Relaxed structures from a DFT study of Y in place of Al paired with O in place of N at the 180° domain wall on (11-20) in wurtzite AlN

They can include metastable forms and reference structures, such as a clean host or a free molecule. Learned potentials proposed many of the starting structures, and made any amorphous part.

The defect with the wall at one place (Al119N119OY, charge +1), relaxed in r2SCAN+rVV10:
240
Lattice="9.9454 0 0 0 10.7515 0 -0.0003 2.6871 23.3518" pbc="T T T"
N 2.801 2.965 0.817
Al 4.715 2.975 0.819
N 7.773 2.965 0.818
Al 9.687 2.975 0.818
N 0.315 4.734 0.816
Al 2.229 4.726 0.818
N 5.286 4.737 0.817
Al 7.2 4.726 0.818
N 2.801 8.341 0.816
N 7.773 8.342 0.819
Al 4.715 8.35 0.818
Al 9.687 8.35 0.817
N 0.315 10.111 0.809
Al 2.229 10.102 0.813
N 5.286 10.112 0.815
Al 7.199 10.102 0.816
N 2.815 0.272 2.339
Al 4.704 0.269 2.333
N 7.786 0.271 2.343
Al 9.675 0.268 2.321
N 0.327 2.051 2.344
Al 2.217 2.054 2.334
N 5.3 2.053 2.346
Al 7.189 2.055 2.334
N 2.814 5.645 2.346
Al 4.703 5.644 2.337
N 7.786 5.646 2.346
Al 9.676 5.642 2.333
N 0.329 7.424 2.338
Al 2.218 7.429 2.332
N 5.3 7.428 2.345
Al 7.189 7.429 2.334
N 2.81 2.952 3.894
Al 4.707 2.954 3.889
N 7.784 2.953 3.893
Al 9.681 2.952 3.885
N 0.326 4.739 3.887
Al 2.222 4.742 3.886
N 5.297 4.744 3.894
Al 7.193 4.743 3.887
N 2.813 8.328 3.889
Al 4.709 8.328 3.887
N 7.785 8.328 3.891
Al 9.681 8.324 3.874
N 0.328 10.114 3.868
Al 2.225 10.117 3.876
N 5.299 10.119 3.891
Al 7.193 10.118 3.881
N 0.327 2.048 5.444
Al 2.226 2.054 5.434
N 5.298 2.058 5.447
Al 7.194 2.059 5.433
N 2.813 5.636 5.444
Al 4.71 5.638 5.438
N 7.785 5.638 5.443
Al 9.682 5.629 5.426
N 0.33 7.418 5.421
Al 2.228 7.426 5.426
N 5.3 7.431 5.445
Al 7.196 7.428 5.429
N 2.82 11.017 5.429
Al 4.715 11.019 5.431
N 7.785 11.019 5.439
Al 9.681 11.015 5.39
Al 9.684 8.316 6.943
N 0.338 10.107 6.926
N 2.804 2.945 7
N 7.788 2.948 6.994
Al 9.682 2.944 6.983
Al 4.703 2.954 6.987
N 0.326 4.725 6.984
Al 2.225 4.738 6.984
N 5.297 4.743 6.999
Al 7.192 4.743 6.983
N 2.819 8.326 6.985
Al 4.715 8.329 6.984
N 7.79 8.332 6.985
Al 2.237 10.113 6.955
N 5.305 10.123 6.997
Al 7.196 10.115 6.973
Al 9.681 11.019 8.401
N 5.297 2.054 8.546
Al 7.182 2.064 8.536
N 2.819 5.636 8.539
Al 4.705 5.644 8.546
Al 9.674 5.632 8.509
N 7.784 5.658 8.533
N 0.343 7.398 8.48
Al 2.234 7.412 8.519
N 5.306 7.437 8.549
Al 7.192 7.438 8.528
N 2.821 11.023 8.517
Al 4.714 11.029 8.533
N 0.321 2.032 8.586
Al 2.227 2.064 8.558
N 7.813 11.015 8.553
O 0.43 9.935 9.751
N 7.724 2.995 10.047
Al 9.702 8.233 9.994
Al 2.367 10.084 10.034
N 2.809 2.967 10.085
Al 4.727 2.987 10.076
Al 9.638 3.061 10.061
Al 2.231 4.736 10.077
N 0.313 4.793 10.06
N 5.276 4.758 10.087
Al 7.182 4.765 10.063
N 2.799 8.311 10.067
Al 4.72 8.332 10.081
N 7.813 8.36 10.063
N 5.285 10.119 10.091
Al 7.175 10.1 10.057
Y 0.104 10.994 11.646
N 2.38 10.995 11.647
Al 2.909 2.037 11.717
N 4.847 2.061 11.718
Al 7.791 2.163 11.729
N 9.691 2.319 11.74
Al 0.411 5.683 11.728
N 2.32 5.655 11.717
Al 5.384 5.672 11.731
N 7.309 5.673 11.71
Al 2.894 7.414 11.731
N 4.809 7.436 11.719
Al 7.875 7.441 11.73
N 9.808 7.489 11.706
Al 5.399 11.046 11.735
N 7.413 11.035 11.713
N 2.313 2.958 13.244
Al 2.91 10.123 13.241
Al 0.419 3.034 13.288
Al 5.37 2.98 13.275
N 7.25 3 13.285
Al 2.903 4.755 13.254
N 4.79 4.764 13.253
Al 7.878 4.779 13.267
N 9.77 4.813 13.279
Al 0.422 8.298 13.329
N 2.313 8.336 13.257
Al 5.376 8.326 13.263
N 7.259 8.316 13.26
N 4.818 10.13 13.255
Al 7.812 10.091 13.361
N 9.679 10.008 13.495
Al 2.888 2.066 14.815
N 4.78 2.074 14.812
Al 7.864 2.078 14.824
N 9.768 2.07 14.807
Al 0.421 5.649 14.849
N 2.316 5.644 14.81
Al 5.38 5.651 14.821
N 7.274 5.652 14.817
Al 2.901 7.437 14.826
N 4.792 7.443 14.814
Al 7.87 7.433 14.833
N 2.31 11.02 14.796
Al 5.362 11.038 14.836
N 7.248 11.047 14.848
N 9.765 7.412 14.852
Al 0.41 11.021 14.891
Al 0.407 2.958 16.379
N 2.303 2.958 16.36
Al 5.382 2.963 16.37
N 7.279 2.964 16.369
Al 2.899 4.749 16.369
N 9.766 4.743 16.375
N 4.794 4.752 16.362
Al 7.868 4.754 16.372
Al 0.405 8.339 16.39
N 2.304 8.337 16.363
Al 5.382 8.34 16.37
N 7.281 8.344 16.365
Al 2.893 10.126 16.369
N 4.785 10.128 16.368
Al 7.869 10.136 16.393
N 9.765 10.132 16.424
Al 2.898 2.065 17.917
N 4.794 2.065 17.913
Al 7.868 2.065 17.924
N 9.766 2.063 17.922
Al 0.412 5.646 17.926
N 2.309 5.648 17.912
Al 5.385 5.649 17.918
N 7.281 5.651 17.915
Al 2.898 7.439 17.918
N 4.795 7.44 17.912
Al 7.871 7.441 17.923
N 9.767 7.435 17.926
N 2.311 11.026 17.916
Al 5.38 11.025 17.924
N 7.275 11.029 17.929
Al 0.415 11.028 17.953
Al 0.415 2.962 19.469
N 2.312 2.96 19.463
Al 5.387 2.961 19.465
N 7.283 2.962 19.468
Al 2.902 4.75 19.463
N 4.798 4.751 19.463
Al 7.873 4.751 19.466
N 9.77 4.75 19.469
Al 0.414 8.335 19.473
N 2.312 8.335 19.465
Al 5.387 8.335 19.465
N 7.283 8.336 19.467
Al 2.902 10.125 19.466
N 4.797 10.125 19.467
Al 7.873 10.126 19.474
N 9.769 10.124 19.485
Al 0.421 5.648 21.019
Al 5.394 5.648 21.016
N 2.311 5.651 21.011
N 7.283 5.651 21.013
Al 2.908 7.434 21.016
N 4.797 7.432 21.011
Al 7.88 7.434 21.018
N 9.769 7.43 21.016
Al 0.422 11.024 21.027
N 2.311 11.027 21.013
Al 5.393 11.024 21.018
N 7.282 11.028 21.018
Al 2.908 12.811 21.014
N 4.797 12.808 21.01
Al 7.88 12.811 21.018
N 9.769 12.808 21.012
Al 0.412 2.977 22.531
N 2.326 2.967 22.537
Al 5.383 2.976 22.533
N 7.297 2.967 22.541
Al 2.898 4.728 22.532
N 4.812 4.738 22.539
Al 7.869 4.728 22.534
N 9.784 4.737 22.541
N 2.325 8.341 22.541
N 7.297 8.342 22.542
Al 0.411 8.351 22.536
Al 5.383 8.351 22.534
Al 2.898 10.103 22.533
N 4.812 10.113 22.54
Al 7.869 10.103 22.536
N 9.783 10.111 22.544

The defect with the wall at one place (Al119N119OY, charge +1), relaxed in r2SCAN+rVV10:
240
Lattice="9.9454 0 0 0 10.7515 0 -0.0003 2.6871 23.3518" pbc="T T T"
N 2.808 2.965 0.818
Al 4.722 2.975 0.82
N 7.78 2.965 0.821
Al 9.694 2.975 0.82
N 0.322 4.735 0.819
Al 2.236 4.726 0.819
N 5.294 4.737 0.819
Al 7.207 4.726 0.821
N 2.809 8.341 0.818
N 7.779 8.341 0.821
Al 4.723 8.351 0.819
Al 9.693 8.35 0.819
N 0.322 10.111 0.811
Al 2.236 10.102 0.815
N 5.294 10.112 0.816
Al 7.207 10.102 0.818
N 2.822 0.273 2.339
Al 4.71 0.27 2.333
N 7.792 0.271 2.347
Al 9.681 0.269 2.324
N 0.333 2.051 2.346
Al 2.224 2.055 2.334
N 5.306 2.053 2.348
Al 7.195 2.055 2.338
N 2.82 5.646 2.347
Al 4.71 5.644 2.337
N 7.792 5.646 2.349
Al 9.682 5.642 2.335
N 0.335 7.425 2.341
Al 2.224 7.429 2.333
N 5.306 7.428 2.346
Al 7.195 7.429 2.337
N 2.817 2.954 3.892
Al 4.714 2.955 3.889
N 7.79 2.952 3.899
Al 9.686 2.954 3.887
N 0.331 4.74 3.89
Al 2.228 4.743 3.887
N 5.303 4.745 3.895
Al 7.199 4.743 3.891
N 2.818 8.329 3.89
Al 4.714 8.329 3.887
N 7.79 8.328 3.895
Al 9.686 8.325 3.877
N 0.332 10.115 3.872
Al 2.23 10.119 3.874
N 5.304 10.12 3.89
Al 7.198 10.118 3.886
N 0.332 2.051 5.445
Al 2.231 2.057 5.431
N 5.304 2.058 5.447
Al 7.2 2.058 5.44
N 2.818 5.64 5.443
Al 4.715 5.64 5.437
N 7.79 5.638 5.448
Al 9.687 5.631 5.429
N 0.334 7.421 5.425
Al 2.231 7.428 5.426
N 5.303 7.432 5.444
Al 7.199 7.428 5.433
N 2.824 11.02 5.425
Al 4.72 11.02 5.427
N 7.789 11.017 5.446
Al 9.683 11.017 5.394
Al 9.684 8.318 6.949
N 0.335 10.11 6.932
Al 2.234 10.119 6.947
N 7.795 2.946 7.006
Al 9.688 2.946 6.986
N 2.814 2.951 6.992
Al 4.715 2.955 6.988
N 0.332 4.728 6.987
Al 2.232 4.742 6.984
N 5.303 4.743 6.996
Al 7.198 4.742 6.991
N 2.818 8.333 6.987
Al 4.717 8.33 6.983
N 7.791 8.329 6.992
N 5.308 10.123 6.99
Al 7.199 10.115 6.985
Al 9.675 11.019 8.409
Al 2.232 2.074 8.542
N 5.31 2.062 8.549
N 2.823 5.64 8.537
Al 4.718 5.641 8.539
N 7.781 5.644 8.547
Al 9.674 5.635 8.508
N 0.333 7.409 8.491
Al 2.232 7.414 8.513
N 5.303 7.438 8.543
Al 7.193 7.433 8.532
N 2.821 11.032 8.502
Al 4.719 11.034 8.514
N 0.324 2.034 8.581
Al 7.204 2.062 8.555
N 7.802 11.001 8.574
O 0.46 9.936 9.765
Al 9.669 8.226 10.024
Al 2.361 10.08 10.004
N 2.834 2.988 10.074
Al 4.716 2.977 10.092
N 7.775 2.96 10.114
Al 9.667 3.039 10.097
N 0.325 4.809 10.076
Al 2.218 4.771 10.097
N 5.305 4.759 10.104
Al 7.191 4.759 10.113
N 2.816 8.303 10.085
Al 4.708 8.308 10.096
N 7.8 8.354 10.097
N 5.234 10.122 10.092
Al 7.134 10.121 10.123
Al 7.163 2.042 11.648
N 5.226 2.066 11.646
Al 2.283 2.156 11.643
N 0.388 2.32 11.642
N 2.792 5.661 11.642
Al 4.715 5.67 11.634
N 7.782 5.667 11.636
Al 9.694 5.686 11.64
Al 2.231 7.426 11.644
N 5.284 7.438 11.63
Al 7.2 7.426 11.647
N 0.308 7.491 11.625
N 2.643 11.021 11.614
Al 4.695 11.045 11.641
Y 9.911 11.001 11.619
N 7.652 11.001 11.68
N 2.375 2.992 13.312
Al 5.367 2.994 13.295
N 7.285 2.975 13.269
Al 0.456 3.06 13.325
Al 7.871 4.742 13.287
Al 2.917 4.761 13.303
N 4.823 4.766 13.273
N 9.79 4.8 13.294
N 2.316 8.333 13.285
N 7.273 8.326 13.289
Al 5.364 8.353 13.283
Al 2.87 10.101 13.309
N 4.768 10.128 13.265
Al 7.824 10.089 13.337
Al 0.404 8.304 13.354
N 9.719 10.015 13.496
Al 2.918 2.066 14.836
N 4.802 2.066 14.817
Al 7.876 2.068 14.806
N 9.777 2.07 14.802
Al 0.427 5.649 14.848
N 7.285 5.647 14.816
N 2.318 5.657 14.826
Al 5.4 5.656 14.816
Al 2.911 7.438 14.831
N 4.796 7.443 14.812
Al 7.874 7.43 14.827
N 2.305 11.033 14.823
Al 5.378 11.033 14.818
N 7.262 11.036 14.834
N 9.764 7.406 14.858
Al 0.413 11.025 14.9
Al 0.419 2.958 16.383
N 2.316 2.96 16.373
Al 5.4 2.962 16.373
N 7.295 2.958 16.361
Al 7.88 4.749 16.373
N 9.777 4.742 16.377
Al 2.911 4.75 16.378
N 4.807 4.753 16.36
Al 0.412 8.339 16.394
N 2.311 8.34 16.368
Al 5.392 8.339 16.372
N 7.287 8.337 16.368
Al 2.904 10.127 16.383
N 4.797 10.129 16.362
Al 7.873 10.13 16.387
N 9.768 10.13 16.428
Al 2.909 2.065 17.926
N 4.805 2.064 17.914
Al 7.878 2.062 17.921
Al 0.421 5.645 17.928
N 2.319 5.649 17.918
Al 5.394 5.647 17.918
N 7.291 5.647 17.915
Al 2.906 7.44 17.922
N 4.803 7.439 17.913
Al 7.879 7.438 17.923
N 9.775 7.433 17.929
N 2.32 11.027 17.925
Al 5.39 11.024 17.921
N 7.284 11.026 17.926
N 9.776 12.813 17.923
Al 0.422 11.026 17.956
Al 0.424 2.961 19.471
N 2.321 2.96 19.469
Al 5.398 2.96 19.466
N 7.293 2.959 19.466
Al 7.883 4.749 19.467
N 9.779 4.749 19.471
Al 2.911 4.75 19.468
N 4.808 4.75 19.464
Al 0.423 8.334 19.476
N 2.32 8.335 19.469
Al 5.396 8.334 19.466
N 7.292 8.334 19.468
Al 2.912 10.124 19.472
N 4.806 10.125 19.466
Al 7.881 10.124 19.473
N 9.777 10.123 19.488
Al 0.43 5.647 21.022
Al 5.403 5.648 21.017
N 7.292 5.65 21.014
N 2.319 5.65 21.014
Al 2.916 7.434 21.019
N 4.805 7.431 21.012
Al 7.888 7.433 21.02
N 9.777 7.429 21.019
Al 0.43 11.024 21.03
N 2.32 11.027 21.017
Al 5.402 11.023 21.019
N 7.29 11.026 21.018
Al 2.917 12.81 21.018
N 4.806 12.807 21.011
Al 7.888 12.81 21.018
N 9.778 12.807 21.014
Al 0.419 2.977 22.533
N 2.333 2.967 22.54
Al 5.392 2.976 22.534
N 7.306 2.966 22.542
Al 2.906 4.728 22.535
N 4.82 4.738 22.541
Al 7.877 4.728 22.536
N 9.791 4.737 22.543
N 2.333 8.341 22.543
N 7.305 8.341 22.544
Al 0.418 8.351 22.538
Al 5.391 8.351 22.535
Al 2.906 10.102 22.536
N 4.82 10.112 22.541
Al 7.876 10.102 22.537
N 9.791 10.111 22.547

The defect with the wall at one place (Al119N119OY, charge +1), relaxed in r2SCAN+rVV10:
240
Lattice="9.9454 0 0 0 10.7515 0 -0.0003 2.6871 23.3518" pbc="T T T"
N 2.808 2.965 0.819
Al 4.722 2.976 0.821
N 7.78 2.964 0.821
Al 9.694 2.976 0.821
N 0.322 4.736 0.818
Al 2.236 4.726 0.82
N 5.294 4.738 0.82
Al 7.208 4.726 0.821
N 2.809 8.341 0.82
N 7.78 8.341 0.82
Al 4.723 8.352 0.821
Al 9.694 8.351 0.819
N 0.321 10.112 0.812
Al 2.236 10.103 0.816
N 5.294 10.114 0.817
Al 7.207 10.102 0.819
N 2.82 0.272 2.342
Al 4.709 0.27 2.335
N 7.791 0.271 2.348
Al 9.68 0.269 2.326
N 0.332 2.052 2.348
Al 2.222 2.056 2.336
N 5.305 2.054 2.35
Al 7.194 2.056 2.339
N 2.819 5.646 2.348
Al 4.708 5.645 2.339
Al 9.681 5.643 2.335
N 0.333 7.426 2.342
Al 2.222 7.43 2.334
N 5.305 7.429 2.348
Al 7.194 7.43 2.337
N 7.791 5.646 2.35
N 2.814 2.953 3.895
Al 4.711 2.955 3.891
N 7.787 2.952 3.9
Al 9.683 2.954 3.889
N 0.329 4.741 3.891
Al 2.225 4.743 3.888
N 5.3 4.745 3.897
Al 7.196 4.743 3.892
N 2.815 8.329 3.892
Al 4.711 8.329 3.889
N 7.787 8.329 3.896
Al 9.683 8.325 3.878
N 0.329 10.116 3.876
Al 2.227 10.119 3.878
N 5.301 10.12 3.892
Al 7.196 10.118 3.887
N 0.327 2.051 5.448
Al 2.226 2.057 5.434
N 5.3 2.058 5.449
Al 7.195 2.059 5.442
N 2.814 5.639 5.445
Al 4.711 5.639 5.439
N 7.786 5.638 5.449
Al 9.683 5.631 5.43
N 0.329 7.421 5.428
Al 2.227 7.428 5.428
N 5.299 7.432 5.446
Al 7.195 7.428 5.434
N 2.818 11.019 5.43
Al 4.714 11.02 5.429
N 7.785 11.018 5.447
Al 9.679 11.017 5.398
N 0.329 10.108 6.94
N 2.808 2.949 6.996
N 7.788 2.947 7.008
Al 9.681 2.947 6.989
Al 4.709 2.954 6.991
N 0.327 4.729 6.989
Al 2.227 4.741 6.985
N 5.298 4.743 6.997
Al 7.193 4.742 6.992
N 2.813 8.331 6.989
Al 4.711 8.329 6.986
N 7.784 8.33 6.992
Al 9.678 8.318 6.952
Al 2.227 10.116 6.955
N 5.3 10.124 6.994
Al 7.192 10.116 6.983
Al 9.672 11.019 8.418
Al 2.223 2.071 8.546
N 2.817 5.639 8.538
Al 4.712 5.64 8.541
N 7.778 5.647 8.547
Al 9.672 5.635 8.513
N 0.328 7.413 8.496
Al 2.226 7.415 8.518
N 5.299 7.436 8.546
Al 7.189 7.436 8.534
N 2.802 11.028 8.512
Al 4.699 11.032 8.518
N 0.315 2.035 8.583
N 5.301 2.058 8.553
Al 7.197 2.064 8.559
N 7.796 11.002 8.572
O 0.445 9.956 9.803
Al 9.669 8.227 10.03
Al 2.35 10.085 10.031
N 2.815 2.976 10.082
Al 4.701 2.975 10.09
N 7.77 2.961 10.117
Al 9.67 3.035 10.1
N 0.32 4.809 10.082
Al 2.219 4.766 10.094
N 5.295 4.761 10.105
Al 7.188 4.762 10.105
N 2.801 8.297 10.09
Al 4.696 8.302 10.096
N 7.794 8.358 10.098
N 5.203 10.119 10.091
Al 7.095 10.12 10.094
N 0.316 7.489 11.643
N 2.684 11.018 11.641
Y 9.756 11.003 11.633
Al 2.252 2.145 11.671
N 5.228 2.078 11.661
Al 7.118 2.084 11.675
N 0.394 2.309 11.668
N 2.803 5.652 11.656
Al 4.7 5.65 11.664
N 7.789 5.661 11.654
Al 9.677 5.668 11.664
Al 2.216 7.435 11.67
N 5.303 7.44 11.651
Al 7.192 7.442 11.67
Al 4.666 11.032 11.673
N 7.568 11.02 11.659
N 2.811 2.996 13.22
Al 4.712 3.005 13.211
N 7.764 2.971 13.192
Al 9.683 3.058 13.225
Al 7.201 4.745 13.195
N 0.306 4.813 13.216
Al 2.224 4.755 13.207
N 5.29 4.762 13.19
N 2.813 8.31 13.194
Al 4.712 8.332 13.198
N 7.758 8.345 13.203
N 5.197 10.123 13.217
Al 7.114 10.091 13.213
Al 9.681 8.308 13.255
Al 2.276 10.075 13.273
N 0.389 9.999 13.404
Al 7.867 2.033 14.834
N 4.83 2.075 14.833
N 9.792 2.053 14.819
N 7.299 5.647 14.834
N 2.335 5.659 14.845
Al 5.389 5.665 14.846
N 4.828 7.432 14.837
N 7.277 11.023 14.826
Al 2.919 2.069 14.858
Al 0.42 5.675 14.873
Al 2.913 7.415 14.855
Al 7.853 7.412 14.859
N 9.761 7.409 14.871
Al 0.461 11.046 14.921
N 2.378 11.056 14.865
Al 5.357 11.053 14.861
Al 0.428 2.96 16.37
N 2.318 2.969 16.374
Al 5.412 2.966 16.371
N 7.301 2.957 16.361
N 4.809 4.748 16.367
Al 7.89 4.745 16.366
N 9.779 4.74 16.374
Al 2.919 4.751 16.375
Al 0.425 8.344 16.375
N 2.319 8.345 16.363
Al 5.404 8.339 16.374
N 7.29 8.342 16.372
Al 2.928 10.127 16.393
N 4.81 10.123 16.382
Al 7.883 10.128 16.367
N 9.774 10.13 16.406
Al 2.915 2.065 17.926
N 4.812 2.064 17.914
Al 7.889 2.062 17.921
N 9.786 2.063 17.917
Al 0.427 5.647 17.927
N 2.324 5.65 17.917
Al 5.401 5.649 17.922
N 7.298 5.646 17.912
Al 2.911 7.44 17.923
N 4.808 7.439 17.916
Al 7.888 7.438 17.924
N 9.785 7.438 17.92
Al 0.427 11.025 17.948
N 2.324 11.026 17.929
Al 5.404 11.026 17.931
N 7.298 11.024 17.918
Al 0.429 2.961 19.467
N 2.326 2.961 19.468
Al 5.402 2.96 19.466
N 7.299 2.959 19.465
Al 7.887 4.75 19.465
N 9.784 4.75 19.468
Al 2.916 4.751 19.467
N 4.812 4.75 19.465
Al 0.428 8.334 19.471
N 2.325 8.336 19.468
Al 5.401 8.334 19.467
N 7.297 8.334 19.467
Al 2.917 10.126 19.475
N 4.812 10.125 19.471
Al 7.887 10.124 19.469
N 9.783 10.123 19.481
Al 0.433 5.648 21.02
Al 5.406 5.648 21.019
N 7.295 5.65 21.013
N 2.322 5.651 21.014
Al 2.92 7.434 21.02
N 4.809 7.432 21.014
Al 7.892 7.433 21.02
N 9.781 7.431 21.016
Al 0.433 11.024 21.027
N 2.323 11.027 21.019
Al 5.406 11.024 21.022
N 7.295 11.026 21.015
Al 2.92 12.811 21.019
N 4.81 12.808 21.012
Al 7.892 12.81 21.018
N 9.782 12.808 21.012
Al 0.421 2.978 22.533
N 2.335 2.967 22.541
Al 5.394 2.977 22.535
N 7.308 2.966 22.542
Al 2.908 4.728 22.535
N 4.822 4.739 22.542
Al 7.879 4.728 22.536
N 9.793 4.738 22.543
N 2.335 8.342 22.543
N 7.307 8.341 22.544
Al 0.42 8.351 22.537
Al 5.393 8.352 22.537
Al 2.908 10.103 22.538
N 4.822 10.114 22.544
Al 7.879 10.102 22.536
N 9.793 10.112 22.545

The defect with the wall at one place (Al119N119OY, charge +1), relaxed in r2SCAN+rVV10:
240
Lattice="9.9454 0 0 0 10.7515 0 -0.0003 2.6871 23.3518" pbc="T T T"
N 2.807 2.965 0.818
Al 4.722 2.976 0.821
N 7.78 2.965 0.821
Al 9.694 2.976 0.82
N 0.321 4.736 0.818
Al 2.236 4.726 0.82
N 5.293 4.738 0.819
Al 7.207 4.726 0.821
N 2.808 8.341 0.819
N 7.779 8.341 0.821
Al 4.722 8.351 0.821
Al 9.693 8.351 0.819
N 0.321 10.112 0.812
Al 2.236 10.102 0.815
N 5.293 10.113 0.817
Al 7.207 10.102 0.819
N 2.82 0.273 2.341
Al 4.709 0.27 2.334
N 7.79 0.272 2.348
Al 9.679 0.269 2.325
N 0.332 2.052 2.348
Al 2.222 2.056 2.336
N 5.305 2.054 2.349
Al 7.194 2.056 2.339
N 2.819 5.646 2.348
Al 4.708 5.645 2.339
Al 9.68 5.643 2.336
N 0.333 7.426 2.342
Al 2.222 7.43 2.334
N 5.305 7.429 2.348
Al 7.194 7.43 2.337
N 7.791 5.646 2.35
N 2.814 2.954 3.894
Al 4.711 2.956 3.891
N 7.787 2.953 3.9
Al 9.683 2.954 3.889
N 0.329 4.741 3.892
Al 2.225 4.744 3.888
N 5.301 4.746 3.897
Al 7.197 4.744 3.892
N 2.815 8.329 3.892
Al 4.712 8.329 3.889
N 7.787 8.329 3.896
Al 9.683 8.325 3.879
N 0.329 10.116 3.875
Al 2.227 10.119 3.877
N 5.301 10.12 3.892
Al 7.196 10.119 3.887
N 0.327 2.051 5.448
Al 2.227 2.057 5.434
N 5.3 2.059 5.449
Al 7.196 2.059 5.442
N 2.814 5.64 5.445
Al 4.712 5.64 5.439
N 7.787 5.638 5.45
Al 9.684 5.632 5.431
N 0.33 7.422 5.429
Al 2.228 7.428 5.429
N 5.3 7.432 5.447
Al 7.195 7.429 5.434
N 2.819 11.019 5.43
Al 4.715 11.02 5.429
N 7.785 11.019 5.447
Al 9.679 11.018 5.397
N 0.33 10.109 6.938
N 2.809 2.949 6.995
N 7.788 2.948 7.008
Al 9.682 2.947 6.989
Al 4.71 2.955 6.991
N 0.328 4.729 6.99
Al 2.228 4.741 6.986
N 5.299 4.743 6.998
Al 7.194 4.743 6.993
N 2.814 8.331 6.99
Al 4.712 8.33 6.987
N 7.785 8.331 6.993
Al 9.679 8.318 6.953
Al 2.228 10.117 6.954
N 5.302 10.124 6.993
Al 7.193 10.117 6.984
Al 9.672 11.02 8.415
Al 2.224 2.072 8.545
N 2.818 5.639 8.539
Al 4.714 5.64 8.543
N 7.779 5.648 8.549
Al 9.673 5.636 8.514
N 0.329 7.412 8.498
Al 2.228 7.415 8.519
N 5.3 7.436 8.548
Al 7.191 7.437 8.535
N 2.805 11.028 8.511
Al 4.7 11.033 8.517
N 0.316 2.036 8.582
N 5.302 2.059 8.553
Al 7.198 2.066 8.559
N 7.797 11.004 8.572
O 0.449 9.954 9.796
Al 9.672 8.225 10.033
Al 2.354 10.085 10.03
N 2.816 2.977 10.081
Al 4.702 2.974 10.092
N 7.772 2.964 10.116
Al 9.672 3.035 10.101
N 0.321 4.81 10.085
Al 2.22 4.768 10.097
N 5.297 4.761 10.106
Al 7.191 4.765 10.109
N 2.803 8.297 10.092
Al 4.699 8.3 10.1
N 7.796 8.361 10.099
N 5.205 10.118 10.089
Al 7.097 10.123 10.098
N 2.68 11.011 11.642
Y 9.764 10.993 11.626
Al 2.255 2.144 11.665
N 5.224 2.081 11.663
Al 7.122 2.089 11.669
N 0.39 2.305 11.669
N 2.8 5.648 11.66
Al 4.704 5.648 11.663
N 7.787 5.661 11.661
Al 9.682 5.669 11.666
Al 2.222 7.438 11.67
N 5.3 7.444 11.658
Al 7.196 7.449 11.669
N 0.314 7.5 11.653
Al 4.676 11.028 11.67
N 7.57 11.022 11.661
N 2.82 2.984 13.238
Al 4.698 2.981 13.243
N 7.777 2.97 13.209
Al 9.672 3.034 13.249
N 0.324 4.808 13.234
Al 2.215 4.768 13.236
N 5.3 4.76 13.213
Al 7.188 4.762 13.226
N 2.82 8.311 13.22
Al 4.698 8.319 13.231
N 7.776 8.347 13.223
N 5.232 10.121 13.227
Al 9.668 8.302 13.295
Al 2.254 10.092 13.301
Al 7.121 10.121 13.251
N 0.399 10.019 13.441
N 0.305 2.064 14.746
N 5.299 2.063 14.748
Al 7.209 2.047 14.751
Al 2.226 2.056 14.756
N 2.811 5.657 14.758
Al 4.721 5.668 14.756
N 7.767 5.653 14.757
Al 9.679 5.666 14.781
N 0.314 7.404 14.792
Al 2.227 7.411 14.768
N 5.29 7.432 14.754
Al 7.197 7.416 14.761
N 7.767 11.026 14.754
Al 9.69 11.042 14.83
N 2.82 11.056 14.775
Al 4.717 11.058 14.773
Al 0.413 2.979 16.404
N 2.326 2.97 16.387
Al 5.395 2.979 16.395
N 7.309 2.962 16.385
Al 2.907 4.73 16.396
N 4.823 4.741 16.383
Al 7.867 4.727 16.401
N 9.781 4.735 16.396
N 7.301 8.339 16.387
Al 0.416 8.363 16.411
N 2.332 8.354 16.385
Al 5.387 8.354 16.398
Al 2.911 10.114 16.409
N 4.826 10.12 16.391
Al 7.858 10.103 16.412
N 9.767 10.118 16.439
Al 2.915 2.063 17.916
N 4.805 2.06 17.913
Al 0.429 5.648 17.919
Al 5.401 5.649 17.916
N 2.32 5.652 17.913
N 7.29 5.651 17.919
Al 2.914 7.438 17.916
N 4.804 7.434 17.915
Al 7.89 7.434 17.919
N 9.78 7.432 17.924
Al 0.429 11.027 17.943
N 2.32 11.03 17.924
Al 5.401 11.027 17.925
N 7.286 11.029 17.927
Al 7.889 12.811 17.92
N 9.778 12.809 17.922
Al 0.428 2.961 19.47
N 2.325 2.96 19.465
Al 5.4 2.96 19.466
N 7.297 2.958 19.465
Al 7.887 4.748 19.469
Al 2.914 4.75 19.466
N 4.81 4.751 19.463
N 9.784 4.75 19.467
Al 0.427 8.334 19.474
N 2.324 8.334 19.465
Al 5.4 8.335 19.468
N 7.297 8.333 19.466
Al 2.914 10.124 19.473
N 4.809 10.125 19.468
Al 7.886 10.124 19.474
N 9.783 10.124 19.482
Al 0.432 5.648 21.019
Al 5.404 5.647 21.017
N 7.294 5.65 21.014
N 2.321 5.651 21.012
Al 2.918 7.434 21.018
N 4.808 7.431 21.012
Al 7.89 7.434 21.019
N 9.779 7.43 21.016
Al 0.432 11.024 21.027
N 2.321 11.027 21.017
Al 5.404 11.023 21.02
N 7.293 11.026 21.017
Al 2.919 12.811 21.016
N 4.808 12.808 21.011
Al 7.89 12.81 21.018
N 9.78 12.808 21.013
Al 0.42 2.978 22.533
N 2.334 2.967 22.539
Al 5.392 2.977 22.534
N 7.306 2.966 22.542
Al 2.907 4.728 22.534
N 4.821 4.739 22.541
Al 7.878 4.728 22.536
N 9.793 4.738 22.542
N 2.334 8.341 22.542
N 7.306 8.341 22.544
Al 0.419 8.351 22.537
Al 5.392 8.351 22.536
Al 2.907 10.103 22.536
N 4.821 10.113 22.543
Al 7.878 10.102 22.538
N 9.792 10.112 22.545
